Relaxed surfaces of Ag14Cd10Cs3 (P-3)

Miller indices refer to the conventional cell with roughly a = 5.0 Å, c = 33.3 Å. A slab's termination, or an adsorbate's site, needn't be the most stable one. Unless it was free, the lattice is the bulk crystal's, which may come from another functional.

A (0001) slab (14 Ag, 10 Cd and 3 Cs atoms), relaxed in r2SCAN+rVV10 with the first 22 atoms held:
27
Lattice="5.0707 0 0 -2.5353 4.3914 0 0 0 44.9402" pbc="T T F"
Cs 2.535 1.464 12.986
Cd -0.834 1.465 16.437
Cd 1.683 2.937 16.437
Cd -0.85 4.381 16.437
Ag 0.841 1.46 18.92
Ag -1.691 2.933 18.92
Ag 0.85 4.389 18.92
Ag 0 0 21.318
Cd 2.535 1.464 21.309
Cd 0 2.928 21.317
Ag 1.686 0.002 23.705
Ag 4.226 1.459 23.705
Ag 1.694 2.93 23.705
Ag 0.842 1.461 26.03
Ag -1.691 2.932 26.03
Ag 0.849 4.39 26.03
Ag 0 0 28.418
Cd 2.535 1.464 28.419
Cd 0 2.928 28.426
Ag 1.685 0.002 30.816
Ag 4.226 1.458 30.816
Ag 1.695 2.931 30.816
Cs 0 0 8.23
Cd 3.385 0.011 33.291
Cd 0.853 1.454 33.291
Cd 3.369 2.926 33.291
Cs 0 2.928 36.704

A (2-1-13) slab (70 Ag, 50 Cd and 15 Cs atoms), relaxed in r2SCAN+rVV10 with the first 47 atoms held:
135
Lattice="8.7827 0 0 4.3914 34.2121 0 0 0 28.3999" pbc="T T F"
Cd 5.855 29.052 12.173
Ag 8.783 29.06 12.175
Cd 11.71 29.059 12.175
Ag 4.389 26.533 12.471
Ag 7.324 26.534 12.465
Ag 10.243 26.535 12.461
Cd 5.856 23.922 12.749
Cd 8.772 23.926 12.733
Cd 11.72 23.927 12.731
Cs 10.246 20.372 12.794
Cs 2.928 10.458 13.134
Cd 1.454 6.904 13.197
Cd 4.402 6.904 13.195
Cd 7.318 6.908 13.179
Ag 2.931 4.295 13.467
Ag 5.85 4.296 13.463
Ag 8.785 4.297 13.457
Cd 1.464 1.771 13.754
Ag 4.391 1.77 13.753
Cd 7.319 1.778 13.755
Ag 7.323 33.467 14.046
Ag 10.244 33.467 14.043
Ag 4.39 33.466 14.05
Cs 8.783 15.133 14.2
Ag 8.784 31.013 14.35
Ag 5.851 31.012 14.354
Ag 11.713 31.011 14.357
Ag 4.391 28.496 14.647
Cd 7.319 28.495 14.646
Cd 10.246 28.488 14.645
Ag 5.852 25.971 14.933
Ag 8.781 25.969 14.943
Ag 11.716 25.971 14.937
Cd 4.381 23.362 15.205
Cd 7.328 23.363 15.203
Cd 10.248 23.359 15.221
Cs 5.855 19.809 15.266
Cs 7.319 9.894 15.606
Cd 2.926 6.344 15.651
Cd 5.846 6.34 15.669
Cd 8.793 6.34 15.667
Ag 1.458 3.732 15.935
Ag 4.393 3.733 15.929
Ag 7.322 3.731 15.938
Cd 2.928 1.215 16.227
Cd 5.855 1.208 16.225
Ag 8.783 1.207 16.225
Cs 3.008 10.516 7.59
Cd 1.442 7.105 8.012
Cd 4.408 7.091 8.02
Cd 7.319 7.174 8.038
Cd 1.491 2.375 8.337
Cd 7.289 2.363 8.331
Ag 8.771 4.737 8.59
Ag 2.914 4.767 8.601
Ag 5.878 4.765 8.597
Cs 8.991 16.069 8.576
Ag 4.392 2.422 8.658
Ag 2.925 0.106 9.173
Ag 5.853 0.106 9.173
Ag 8.785 0.141 9.196
Cd 7.297 29.533 9.442
Cd 10.272 29.538 9.438
Ag 8.781 31.949 9.495
Ag 5.852 31.964 9.501
Ag 11.713 31.968 9.503
Cs 5.851 21.258 9.739
Ag 4.386 29.557 9.687
Ag 11.699 27.142 10.005
Ag 5.851 27.159 10.004
Ag 8.795 27.163 10.014
Cs 7.426 10.815 10.08
Cd 7.328 24.722 10.146
Cd 10.246 24.634 10.162
Cd 4.384 24.712 10.157
Cd 2.923 7.445 10.621
Cd 5.838 7.407 10.656
Cd 8.8 7.365 10.65
Ag 1.455 4.806 11.043
Ag 4.39 4.818 11.032
Ag 7.327 4.807 11.05
Cd 2.903 2.324 11.182
Cd 5.88 2.32 11.18
Ag 8.781 2.311 11.217
Cs 4.504 15.549 11.396
Ag 5.854 34.013 11.623
Ag 8.781 34.01 11.626
Ag 11.712 34.009 11.624
Ag 4.393 31.548 11.926
Ag 7.325 31.532 11.921
Ag 10.237 31.534 11.921
Ag 5.849 32.947 16.478
Ag 8.781 32.931 16.474
Ag 11.72 32.944 16.479
Ag 4.393 30.468 16.774
Ag 7.32 30.466 16.777
Ag 10.245 30.47 16.776
Cs 4.279 14.717 17.004
Cd 5.88 27.942 17.218
Cd 11.685 27.946 17.22
Ag 8.784 27.956 17.183
Ag 4.393 25.449 17.368
Ag 7.327 25.461 17.357
Ag 10.239 25.46 17.35
Cd 2.945 22.859 17.743
Cd 8.765 22.901 17.75
Cd 5.86 22.822 17.779
Cd 4.399 5.555 18.242
Cd 7.319 5.632 18.238
Cd 1.455 5.544 18.254
Cs 10.139 19.451 18.319
Ag 2.931 3.107 18.396
Ag 5.866 3.124 18.395
Ag 8.77 3.103 18.386
Ag 4.396 0.709 18.713
Cs 2.932 9.009 18.661
Ag 4.393 32.529 18.905
Ag 7.322 32.515 18.899
Ag 10.244 32.51 18.897
Cd 1.486 0.733 18.958
Cd 7.293 0.728 18.962
Ag 8.78 30.125 19.204
Ag 5.858 30.161 19.227
Ag 11.712 30.161 19.227
Ag 4.391 27.845 19.742
Cs 8.574 14.197 19.824
Ag 5.869 25.5 19.799
Ag 8.794 25.529 19.81
Ag 11.687 25.501 19.803
Cd 7.292 27.891 20.063
Cd 10.276 27.903 20.069
Cd 10.246 23.092 20.362
Cd 4.375 23.176 20.379
Cd 7.341 23.162 20.388
Cs 5.775 19.75 20.81

A (2-1-12) slab (70 Ag, 50 Cd and 15 Cs atoms), relaxed in r2SCAN+rVV10 with the first 60 atoms held:
135
Lattice="8.7827 0 0 0 33.7391 0 0 0 30.3542" pbc="T T F"
Ag 1.461 0.261 12.424
Ag 4.39 0.26 12.432
Ag 7.323 0.26 12.427
Ag 0.002 31.574 12.91
Ag 2.93 31.573 12.917
Ag 5.851 31.574 12.914
Cs 2.928 10.985 13.203
Cd 1.464 29.078 13.389
Ag 4.391 29.086 13.39
Cd 7.319 29.085 13.39
Cd 1.454 7.445 13.527
Cd 4.402 7.446 13.525
Cd 7.318 7.448 13.509
Cs 0 15.726 13.924
Ag 2.933 26.589 13.865
Ag 5.852 26.589 13.861
Ag 8.781 26.588 13.871
Ag 0.002 4.865 13.977
Ag 2.931 4.864 13.986
Ag 5.85 4.864 13.983
Cd 1.465 24.005 14.339
Cd 4.381 24.007 14.323
Cd 7.328 24.007 14.321
Cd 1.464 2.368 14.458
Ag 4.391 2.367 14.457
Cd 7.319 2.375 14.459
Cs 5.855 20.468 14.645
Ag 2.932 33.618 14.934
Ag 5.853 33.619 14.931
Ag 8.781 33.618 14.938
Ag 1.459 31.193 15.421
Ag 4.393 31.193 15.416
Ag 7.322 31.192 15.424
Cs 7.319 10.604 15.71
Ag 0 28.705 15.897
Cd 2.928 28.704 15.897
Cd 5.855 28.697 15.896
Cd 0.011 7.065 16.031
Cd 2.926 7.067 16.015
Cd 5.846 7.064 16.033
Cs 4.391 15.345 16.43
Ag 1.46 26.208 16.368
Ag 4.389 26.207 16.377
Ag 7.324 26.208 16.371
Ag 1.458 4.483 16.49
Ag 4.393 4.484 16.484
Ag 7.322 4.483 16.493
Cd 2.937 23.626 16.828
Cd 5.856 23.624 16.846
Cd 8.772 23.626 16.83
Ag 0 1.986 16.964
Cd 2.928 1.994 16.965
Cd 5.855 1.987 16.964
Cs 1.464 20.087 17.151
Ag 1.461 33.238 17.437
Ag 4.39 33.237 17.445
Ag 7.323 33.237 17.44
Ag 0.002 30.812 17.923
Ag 2.93 30.811 17.93
Ag 5.851 30.812 17.927
Cs 3.065 10.659 7.585
Cs 0.106 15.815 8.034
Cd 1.443 7.309 8.337
Cd 4.408 7.285 8.346
Cd 7.318 7.37 8.351
Cd 1.491 2.608 9.009
Cd 7.29 2.596 9.004
Ag 2.913 5.013 9.092
Ag 5.878 5.009 9.089
Ag 8.772 4.985 9.084
Ag 4.391 2.676 9.327
Ag 0.002 0.423 9.983
Ag 2.926 0.388 9.965
Ag 5.853 0.389 9.967
Cs 7.43 11.108 10.167
Ag 1.461 31.798 10.464
Ag 4.39 31.785 10.465
Ag 7.321 31.803 10.465
Cd 2.906 29.37 10.638
Cd 5.88 29.375 10.634
Cd 2.922 7.806 10.917
Ag 8.778 29.411 10.87
Cd 0.017 7.713 10.952
Cd 5.838 7.76 10.956
Cs 4.422 15.909 10.988
Ag 1.46 27.038 11.363
Ag 4.403 27.041 11.375
Ag 7.308 27.023 11.366
Ag 1.457 5.199 11.53
Ag 4.389 5.211 11.518
Ag 7.326 5.198 11.536
Cs 1.426 21.109 11.54
Cd 5.855 24.532 11.707
Cd 2.934 24.612 11.685
Cd 8.775 24.607 11.695
Cd 5.879 2.734 11.85
Cd 2.903 2.738 11.851
Ag 8.782 2.728 11.883
Cd 1.489 28.329 18.516
Ag 4.393 28.34 18.479
Cd 7.293 28.332 18.518
Cd 7.319 6.548 18.646
Cd 1.455 6.461 18.67
Cd 4.399 6.473 18.658
Cs 2.92 9.947 18.783
Ag 8.782 25.848 18.833
Ag 2.937 25.865 18.819
Ag 5.849 25.859 18.813
Ag 2.932 4.042 18.989
Ag 8.77 4.037 18.978
Ag 5.865 4.059 18.986
Cd 1.469 23.264 19.437
Cd 4.374 23.34 19.399
Cd 7.338 23.272 19.396
Ag 4.396 1.673 19.482
Cd 1.485 1.715 19.717
Cd 7.294 1.71 19.722
Cs 0.099 15.303 19.665
Ag 0.002 33.044 19.887
Ag 2.93 33.031 19.889
Ag 5.852 33.026 19.888
Cs 5.675 19.917 20.162
Ag 1.467 30.707 20.386
Ag 4.388 30.671 20.368
Ag 7.32 30.707 20.384
Ag 0 28.438 21.045
Ag 1.483 26.109 21.245
Ag 4.403 26.132 21.257
Ag 7.289 26.112 21.251
Cd 2.901 28.506 21.371
Cd 5.883 28.52 21.377
Cd 5.857 23.736 21.976
Cd 2.951 23.813 22.007
Cd 8.763 23.857 21.996
Cs 1.262 20.497 22.681

A (2-1-11) slab (70 Ag, 50 Cd and 15 Cs atoms), relaxed in r2SCAN+rVV10 with the first 81 atoms held:
135
Lattice="8.7827 0 0 4.3914 33.4521 0 0 0 32.2753" pbc="T T F"
Cd 2.928 3.164 12.615
Cd 5.855 3.157 12.615
Ag 8.783 3.156 12.615
Ag 5.852 27.073 12.733
Ag 8.781 27.073 12.743
Ag 11.716 27.073 12.737
Cs 2.928 11.464 13.246
Ag 1.461 0.711 13.273
Ag 4.39 0.71 13.28
Ag 7.323 0.711 13.276
Cd 4.381 24.533 13.387
Cd 7.328 24.533 13.385
Cd 10.248 24.532 13.403
Cs 8.783 16.246 13.61
Cd 1.454 7.958 13.834
Cd 4.402 7.958 13.832
Cd 7.318 7.96 13.816
Ag 4.393 31.781 13.939
Ag 7.322 31.78 13.946
Ag 10.242 31.78 13.943
Cs 5.855 21.027 13.973
Ag 2.931 5.418 14.486
Ag 5.85 5.418 14.483
Ag 8.785 5.419 14.477
Cd 5.855 29.327 14.604
Ag 8.783 29.336 14.605
Cd 11.71 29.335 14.604
Cd 1.464 2.964 15.143
Ag 4.391 2.964 15.143
Cd 7.319 2.972 15.143
Ag 4.389 26.88 15.271
Ag 7.324 26.881 15.265
Ag 10.243 26.881 15.261
Ag 2.932 0.519 15.804
Ag 5.853 0.519 15.801
Ag 8.781 0.518 15.808
Cs 7.319 11.272 15.774
Cd 5.856 24.34 15.931
Cd 8.772 24.341 15.915
Cd 11.72 24.341 15.913
Cs 4.391 16.053 16.138
Cd 2.926 7.767 16.344
Cd 5.846 7.766 16.362
Cd 8.793 7.766 16.36
Cs 10.246 20.835 16.501
Ag 5.851 31.588 16.471
Ag 8.784 31.589 16.467
Ag 11.713 31.588 16.474
Ag 1.458 5.226 17.011
Ag 4.393 5.227 17.005
Ag 7.322 5.226 17.014
Ag 4.391 29.143 17.133
Cd 7.319 29.143 17.133
Cd 10.246 29.135 17.132
Cd 2.928 2.78 17.671
Cd 5.855 2.772 17.671
Ag 8.783 2.771 17.671
Ag 5.852 26.689 17.789
Ag 8.781 26.688 17.799
Ag 11.716 26.689 17.793
Ag 1.461 0.327 18.329
Ag 4.39 0.326 18.336
Ag 7.323 0.326 18.332
Cs 2.928 11.079 18.302
Cd 4.381 24.149 18.443
Cd 7.328 24.149 18.441
Cd 10.248 24.147 18.459
Cs 8.783 15.861 18.666
Cd 1.454 7.574 18.89
Cd 4.402 7.574 18.888
Cd 7.318 7.575 18.872
Cs 5.855 20.643 19.029
Ag 4.393 31.397 18.995
Ag 7.322 31.396 19.002
Ag 10.242 31.396 18.999
Ag 2.931 5.034 19.542
Ag 5.85 5.034 19.539
Ag 8.785 5.034 19.533
Cd 5.855 28.943 19.66
Ag 8.783 28.951 19.661
Cd 11.71 28.95 19.661
Cs 3.192 10.687 7.711
Cd 4.411 7.398 8.689
Cd 1.443 7.453 8.668
Cd 7.314 7.516 8.684
Ag 2.911 5.204 9.585
Ag 5.88 5.197 9.579
Ag 8.772 5.192 9.581
Cd 1.489 2.819 9.802
Cd 7.293 2.806 9.801
Ag 4.391 2.909 10.105
Cs 7.57 11.401 10.217
Cs 4.233 15.916 10.33
Ag 2.928 0.638 10.829
Ag 5.851 0.638 10.829
Ag 8.786 0.665 10.842
Cd 2.919 8.131 11.205
Cd 5.839 8.129 11.248
Cd 8.797 8.027 11.251
Ag 5.856 31.791 11.49
Ag 8.782 31.777 11.491
Ag 11.71 31.794 11.491
Cd 7.298 29.368 11.861
Cd 10.268 29.37 11.86
Ag 1.46 5.568 12.006
Ag 4.393 5.604 11.985
Ag 7.32 5.572 12.011
Ag 4.39 29.432 12.081
Ag 4.392 2.675 20.194
Ag 4.39 26.503 20.29
Ag 7.323 26.539 20.269
Ag 10.246 26.535 20.265
Cd 1.484 2.739 20.415
Cd 7.298 2.737 20.415
Ag 2.927 0.316 20.785
Ag 5.855 0.313 20.784
Ag 8.784 0.33 20.784
Cd 11.727 23.978 21.028
Cd 8.769 24.08 21.024
Cd 5.864 23.976 21.07
Ag 8.78 31.442 21.434
Ag 5.855 31.469 21.447
Ag 11.715 31.469 21.446
Cs 4.55 16.191 21.946
Cs 9.996 20.706 22.059
Ag 4.392 29.198 22.17
Cd 7.294 29.288 22.474
Cd 10.272 29.301 22.474
Ag 5.872 26.903 22.69
Ag 8.793 26.915 22.694
Ag 11.685 26.91 22.696
Cd 10.251 24.591 23.592
Cd 4.371 24.709 23.586
Cd 7.34 24.654 23.607
Cs 5.591 21.42 24.564

A (0001) slab (28 Ag, 20 Cd and 6 Cs atoms), relaxed in r2SCAN+rVV10 with the first 52 atoms held:
54
Lattice="5.0707 0 0 0 8.7827 0 0 0 49.7358" pbc="T T F"
Cs 2.535 1.464 12.986
Cs 0 5.855 12.986
Cd 4.237 1.465 16.437
Cd 1.683 2.937 16.437
Cd 4.221 4.381 16.437
Cd 1.702 5.856 16.437
Cd 4.219 7.328 16.437
Cd 1.686 8.772 16.437
Ag 0.841 1.46 18.92
Ag 3.38 2.933 18.92
Ag 0.85 4.389 18.92
Ag 3.376 5.852 18.92
Ag 0.844 7.324 18.92
Ag 3.386 8.781 18.92
Ag 0 0 21.318
Cd 2.535 1.464 21.309
Cd 0 2.928 21.317
Ag 2.535 4.391 21.318
Cd 0 5.855 21.309
Cd 2.535 7.319 21.317
Ag 1.686 0.002 23.705
Ag 4.226 1.459 23.705
Ag 1.694 2.93 23.705
Ag 4.222 4.393 23.705
Ag 1.691 5.851 23.705
Ag 4.229 7.322 23.705
Ag 0.842 1.461 26.03
Ag 3.38 2.932 26.03
Ag 0.849 4.39 26.03
Ag 3.377 5.853 26.03
Ag 0.845 7.323 26.03
Ag 3.384 8.781 26.03
Ag 0 0 28.418
Cd 2.535 1.464 28.419
Cd 0 2.928 28.426
Ag 2.535 4.391 28.418
Cd 0 5.855 28.419
Cd 2.535 7.319 28.426
Ag 1.685 0.002 30.816
Ag 4.226 1.458 30.816
Ag 1.695 2.931 30.816
Ag 4.22 4.393 30.816
Ag 1.691 5.85 30.816
Ag 4.23 7.322 30.816
Cd 3.385 0.011 33.299
Cd 0.852 1.454 33.299
Cd 3.369 2.926 33.299
Cd 0.85 4.402 33.299
Cd 3.387 5.846 33.299
Cd 0.834 7.318 33.299
Cs 0 2.928 36.75
Cs 2.535 7.319 36.75
Cs 5.07 8.496 8.522
Cs 2.536 4.678 41.214

A (2-1-12) slab (70 Ag, 50 Cd and 15 Cs atoms), relaxed in r2SCAN+rVV10 with the first 47 atoms held:
135
Lattice="8.7827 0 0 0 33.7391 0 0 0 28.4346" pbc="T T F"
Cd 2.937 23.626 12.108
Cd 5.856 23.624 12.126
Cd 8.772 23.626 12.11
Ag 0 1.986 12.244
Cd 2.928 1.994 12.246
Cd 5.855 1.987 12.244
Cs 1.464 20.087 12.432
Ag 1.461 33.238 12.718
Ag 4.39 33.237 12.725
Ag 7.323 33.237 12.72
Ag 0.002 30.812 13.203
Ag 2.93 30.811 13.211
Ag 5.851 30.812 13.208
Cs 2.928 10.223 13.497
Cd 1.464 28.316 13.683
Ag 4.391 28.324 13.684
Cd 7.319 28.323 13.684
Cd 1.454 6.683 13.82
Cd 4.402 6.684 13.818
Cd 7.318 6.686 13.802
Cs 0 14.964 14.217
Ag 2.933 25.827 14.158
Ag 5.852 25.827 14.155
Ag 8.781 25.826 14.164
Ag 0.002 4.103 14.271
Ag 2.931 4.101 14.28
Ag 5.85 4.102 14.277
Cd 1.465 23.243 14.633
Cd 4.381 23.245 14.617
Cd 7.328 23.245 14.614
Cd 1.464 1.606 14.751
Ag 4.391 1.605 14.751
Cd 7.319 1.613 14.752
Cs 5.855 19.705 14.938
Ag 2.932 32.856 15.227
Ag 5.853 32.857 15.224
Ag 8.781 32.855 15.232
Ag 1.459 30.43 15.714
Ag 4.393 30.431 15.71
Ag 7.322 30.43 15.717
Cs 7.319 9.842 16.003
Ag 0 27.943 16.19
Cd 2.928 27.942 16.19
Cd 5.855 27.935 16.189
Cd 0.011 6.303 16.325
Cd 2.926 6.305 16.309
Cd 5.846 6.302 16.327
Cs 3.118 10.176 7.718
Cd 1.491 29.036 8.364
Cd 7.298 29.034 8.374
Ag 0.001 31.47 8.352
Ag 2.926 31.482 8.351
Ag 5.856 31.478 8.351
Cs 0.182 15.627 8.523
Cd 4.411 6.824 8.586
Cd 1.447 6.86 8.582
Cd 7.316 6.875 8.56
Ag 4.387 29.074 8.624
Ag 0.013 26.713 9.17
Ag 2.917 26.686 9.154
Ag 5.852 26.704 9.151
Ag 2.92 4.54 9.337
Ag 5.869 4.528 9.335
Ag 8.777 4.522 9.333
Cs 5.845 20.807 9.316
Cd 1.491 2.136 9.467
Cd 7.298 2.128 9.475
Cd 1.462 24.216 9.51
Cd 4.384 24.291 9.519
Cd 7.33 24.3 9.5
Ag 4.389 2.191 9.728
Ag 0.002 33.586 10.222
Ag 2.929 33.572 10.215
Ag 5.853 33.571 10.213
Cs 7.528 10.416 10.383
Ag 1.455 31.174 10.754
Ag 4.391 31.18 10.756
Ag 7.329 31.175 10.753
Cd 2.904 28.714 11.142
Cd 5.877 28.718 11.144
Cd 0.011 6.981 11.24
Cd 2.922 7.092 11.204
Cd 5.844 7.062 11.244
Ag 0.001 28.718 11.168
Cs 4.493 15.182 11.371
Ag 1.457 26.229 11.7
Ag 4.391 26.245 11.717
Ag 7.325 26.238 11.706
Ag 7.322 4.448 11.811
Ag 1.46 4.451 11.805
Ag 4.391 4.488 11.796
Ag 4.392 25.44 16.639
Ag 1.46 25.48 16.623
Ag 7.323 25.478 16.63
Ag 1.457 3.691 16.728
Ag 4.391 3.684 16.718
Ag 7.326 3.7 16.735
Cs 4.289 14.747 17.063
Cd 5.861 22.836 17.231
Cd 2.938 22.867 17.19
Cd 8.772 22.948 17.195
Ag -0.001 1.211 17.267
Cd 2.906 1.211 17.291
Cd 5.878 1.215 17.293
Ag 1.454 32.493 17.682
Ag 4.392 32.488 17.678
Ag 7.328 32.494 17.681
Cs 1.255 19.513 18.051
Ag 2.929 30.096 18.222
Ag 5.854 30.096 18.219
Ag 8.78 30.082 18.212
Ag 4.393 27.738 18.707
Cd 1.453 5.628 18.934
Cd 4.398 5.638 18.916
Cd 7.321 5.712 18.925
Cd 1.485 27.801 18.959
Cd 7.292 27.793 18.968
Cs 2.938 9.122 19.119
Ag 0.006 25.407 19.102
Ag 2.913 25.401 19.1
Ag 5.862 25.389 19.098
Ag 2.931 3.224 19.283
Ag 5.866 3.242 19.281
Ag 8.769 3.216 19.265
Ag 4.396 0.855 19.81
Cd 4.372 23.105 19.848
Cs 8.601 14.301 19.912
Cd 1.467 23.053 19.874
Cd 7.336 23.069 19.853
Cd 1.485 0.895 20.06
Cd 7.292 0.892 20.071
Ag 2.927 32.19 20.083
Ag 5.856 32.186 20.083
Ag 8.782 32.197 20.083
Cs 5.664 19.753 20.717

A (11-21) slab (70 Ag, 50 Cd and 15 Cs atoms), relaxed in r2SCAN+rVV10 with the first 47 atoms held:
135
Lattice="8.7827 0 0 -4.3914 33.4521 0 0 0 28.6359" pbc="T T F"
Cs -1.464 12.425 12.153
Ag -1.461 32.806 12.303
Ag 1.459 32.805 12.3
Ag 4.393 32.805 12.295
Cd 1.464 4.117 12.785
Ag 4.391 4.116 12.785
Cd 7.319 4.125 12.784
Cd -1.454 25.557 12.843
Cd 4.381 25.557 12.846
Cd 1.465 25.558 12.862
Cd 2.926 9.047 13.246
Cd 0.011 9.048 13.262
Cd 5.846 9.048 13.264
Cd -2.928 30.48 13.324
Ag 0 30.489 13.323
Cd 2.928 30.488 13.323
Ag -0.002 1.8 13.813
Ag 2.932 1.8 13.808
Ag 5.853 1.799 13.805
Cs 5.855 22.18 13.954
Ag 1.458 6.635 14.289
Ag 4.393 6.635 14.283
Ag 7.322 6.636 14.293
Cs 0 17.399 14.318
Ag -1.458 28.162 14.347
Ag 1.46 28.161 14.343
Ag 4.389 28.162 14.353
Cs 2.928 12.617 14.681
Ag -2.932 32.998 14.828
Ag 0.002 32.997 14.823
Ag 2.93 32.998 14.831
Ag 0 4.309 15.313
Cd 2.928 4.317 15.312
Cd 5.855 4.31 15.313
Cd -0.011 25.749 15.374
Cd 2.937 25.749 15.371
Cd -2.926 25.751 15.39
Cd 1.454 9.24 15.792
Cd 4.402 9.24 15.79
Cd 7.318 9.239 15.774
Cd -1.464 30.68 15.851
Cd 1.464 30.672 15.852
Ag 4.391 30.681 15.851
Ag 1.461 1.992 16.333
Ag 4.39 1.992 16.341
Ag 7.323 1.992 16.336
Cs 1.464 22.373 16.483
Cs -3.032 26.622 6.341
Cd 2.919 8.111 8.065
Cd 0.008 8.289 8.139
Cd 5.849 8.258 8.125
Cd 2.921 30.015 8.205
Cd -2.922 30.075 8.252
Cs 3.258 11.775 8.445
Ag -0.013 30.019 8.352
Cs -0.137 16.434 8.653
Ag 2.929 1.292 8.905
Ag 5.859 1.289 8.903
Ag -0.001 1.369 8.931
Ag 1.441 6.109 9.35
Ag 4.402 6.098 9.344
Ag 7.329 6.133 9.335
Ag 1.462 27.791 9.274
Ag -1.473 27.812 9.361
Ag 4.388 27.824 9.384
Ag 2.947 32.525 9.74
Ag -2.946 32.544 9.756
Ag 0.004 32.53 9.758
Cd 2.901 3.843 10.084
Cd 5.892 3.843 10.078
Cd 2.934 25.504 10.142
Ag -0.005 3.877 10.247
Cd -2.929 25.422 10.22
Cd -0.013 25.517 10.155
Cd 1.467 8.949 10.682
Cd 4.392 8.854 10.699
Cd 7.316 8.859 10.678
Cd -1.472 30.312 10.816
Cd 1.48 30.287 10.787
Ag 4.391 30.315 10.835
Cs 1.374 22.097 10.956
Ag 1.469 1.612 11.316
Ag 4.392 1.626 11.313
Ag 7.315 1.607 11.316
Cs 4.298 17.182 11.504
Ag 2.93 6.442 11.79
Ag 5.848 6.43 11.798
Ag 0.004 6.458 11.791
Ag -2.93 27.987 11.868
Ag 0.007 27.992 11.871
Ag 2.918 27.987 11.861
Ag -0.007 6.805 16.765
Ag 2.93 6.81 16.768
Ag 5.864 6.81 16.775
Ag -0.004 28.339 16.845
Ag -2.93 28.355 16.846
Ag 2.935 28.367 16.838
Cs 4.485 17.615 17.132
Ag -1.469 33.185 17.32
Ag 1.468 33.191 17.32
Ag 4.391 33.172 17.323
Cs -1.374 12.7 17.68
Cd 1.472 4.485 17.82
Ag 4.392 4.482 17.801
Cd 7.303 4.51 17.849
Cd 4.391 25.943 17.937
Cd -1.467 25.848 17.954
Cd 1.467 25.938 17.958
Cd 2.929 9.375 18.416
Ag 0.005 30.921 18.389
Cd 0.013 9.28 18.481
Cd 5.848 9.293 18.494
Cd -2.901 30.955 18.552
Cd 2.891 30.954 18.558
Ag -0.004 2.267 18.878
Ag 2.946 2.253 18.88
Ag 5.836 2.272 18.896
Ag 1.473 6.985 19.275
Ag 4.395 6.973 19.252
Ag -1.441 28.688 19.286
Ag 1.454 28.664 19.301
Ag 4.381 28.699 19.292
Ag 7.321 7.006 19.362
Ag 1.463 0.053 19.731
Ag 7.315 0.056 19.733
Ag 0.001 33.428 19.705
Cs 0.137 18.363 19.983
Cs 5.525 23.023 20.191
Ag 0.013 4.778 20.284
Cd 2.922 4.722 20.384
Cd 5.862 4.782 20.431
Cd -0.008 26.508 20.497
Cd 2.933 26.539 20.511
Cd -2.919 26.686 20.571
Cs 3.032 8.176 22.295
